Relaxed structures from a DFT study of Ru on Hf's site in HfO2 (P21/c)

They can include metastable forms, forms that only their symmetry keeps from distorting, and reference structures, such as a clean host or a free molecule. Many lattices were held, and may come from another functional. Learned potentials proposed many of the starting structures, and made any amorphous part.

A supercell with the defect (47 Hf, 96 O and 1 Ru atoms, charge -2), relaxed in r2SCAN:
144
Lattice="-4.2489 10.3633 -5.2169 4.2489 10.3633 5.2169 11.0918 -5.1816 -5.2374" pbc="T T T"
Ru 7.815 5.304 -8.633
O 6.073 6.544 -7.913
O 6.64 3.766 -7.694
O 6.674 9.05 -7.736
O 8.494 0.879 -7.054
O 3.354 6.032 -7.021
O 8.486 11.257 -7.042
O 8.527 6.128 -6.893
Hf 5.13 4.981 -6.78
Hf 5.087 10.144 -6.763
Hf 7.302 2.349 -6.318
Hf 2.197 7.545 -6.315
Hf 7.28 7.574 -6.335
O -1.172 8.61 -6.059
O 8.961 -1.655 -6.024
O 9.011 3.449 -6.035
O 3.916 3.472 -6.029
O 3.917 8.63 -6.034
O 9.008 8.683 -6.024
O 10.673 -3.756 -5.546
O 10.844 1.269 -5.353
O 5.735 1.253 -5.342
O 0.639 6.413 -5.344
O 5.73 6.442 -5.322
O 10.857 6.446 -5.347
O 0.62 11.608 -5.334
O 5.737 11.631 -5.35
O 10.847 11.63 -5.349
O 6.231 3.932 -5.105
O 1.137 9.099 -5.124
O 6.217 9.125 -5.12
O 8.053 1.71 -4.411
O 2.934 6.901 -4.406
O 8.018 6.945 -4.389
O -2.223 12.074 -4.386
O 2.936 12.082 -4.42
O 8.065 12.097 -4.431
Hf 9.81 -2.425 -4.159
Hf 9.768 2.811 -4.152
Hf 9.761 7.99 -4.154
Hf 9.816 13.23 -4.161
Hf 4.664 2.813 -4.146
Hf -0.436 7.977 -4.143
Hf 4.659 7.989 -4.138
Hf -0.537 13.128 -4.129
Hf 4.65 13.171 -4.147
Hf 6.884 0.199 -3.701
Hf 11.98 0.225 -3.718
Hf 1.759 5.383 -3.691
Hf 6.869 5.409 -3.707
Hf 11.976 5.404 -3.724
Hf 1.747 10.57 -3.7
Hf 6.887 10.599 -3.721
Hf 11.988 10.588 -3.721
Hf 6.876 15.765 -3.704
O 8.593 -0.886 -3.419
O 3.476 4.3 -3.408
O 8.587 4.319 -3.434
O -1.521 9.46 -3.439
O 3.49 9.505 -3.434
O 8.59 9.502 -3.427
O 3.467 14.675 -3.43
O 8.58 14.673 -3.422
O 5.309 1.333 -2.73
O 10.411 1.339 -2.74
O 0.198 6.504 -2.722
O 5.293 6.515 -2.718
O 10.389 6.513 -2.746
O 0.196 11.69 -2.718
O 5.313 11.701 -2.746
O 10.413 11.675 -2.746
O 5.294 16.878 -2.736
O 5.797 -1.344 -2.509
O 0.671 3.828 -2.492
O 5.789 3.847 -2.499
O 10.897 3.849 -2.52
O 0.753 9.017 -2.5
O 5.798 9.027 -2.511
O 10.898 9.022 -2.519
O 0.667 14.21 -2.489
O 5.778 14.211 -2.508
O 2.512 0.856 -1.823
O 7.612 0.861 -1.803
O 2.504 6.043 -1.798
O 7.605 6.039 -1.801
O 12.695 6.056 -1.842
O 2.518 11.244 -1.816
O 7.618 11.236 -1.816
O 2.488 16.411 -1.806
Hf -0.931 10.13 -1.564
Hf 4.222 -0.224 -1.528
Hf -0.888 4.949 -1.514
Hf 4.215 4.945 -1.508
Hf 9.335 4.968 -1.539
Hf 9.338 10.147 -1.543
Hf 4.23 10.151 -1.542
Hf -0.89 15.338 -1.517
Hf 4.205 15.331 -1.533
Hf 6.427 2.373 -1.087
Hf 11.563 2.386 -1.097
Hf 1.328 7.56 -1.093
Hf 6.431 7.551 -1.095
Hf 11.554 7.561 -1.101
Hf 1.318 12.733 -1.092
Hf 6.454 12.751 -1.102
Hf 1.312 17.965 -1.077
Hf 1.306 2.311 -1.042
O 3.03 3.453 -0.795
O 8.156 3.456 -0.825
O 13.241 3.506 -0.818
O 3.058 8.644 -0.817
O 8.152 8.635 -0.827
O 3.046 13.823 -0.811
O 4.861 6.432 -0.111
O 9.97 6.44 -0.131
O 4.886 11.621 -0.146
O 5.351 3.915 0.11
O 10.463 3.934 0.099
O 0.245 3.954 0.115
O 0.238 9.109 0.1
O 5.365 9.105 0.093
O 10.455 9.11 0.098
O 0.25 14.295 0.113
O 5.364 14.279 0.11
O 0.225 19.5 0.062
O 2.069 6.915 0.805
O 7.172 6.9 0.801
O 12.276 6.911 0.791
O 2.081 12.077 0.796
O 7.198 12.084 0.785
O 2.075 17.263 0.795
Hf 3.787 8.003 1.088
Hf 8.9 7.982 1.071
Hf 3.8 13.165 1.085
Hf 5.984 5.39 1.524
Hf 6.018 10.579 1.497
O 2.614 4.335 1.808
O 2.603 9.495 1.797
O 7.741 9.495 1.782
O 2.611 14.663 1.802
O 4.462 11.671 2.434
O 4.43 6.531 2.498
O 4.936 9.037 2.69
Hf 3.369 10.182 3.707
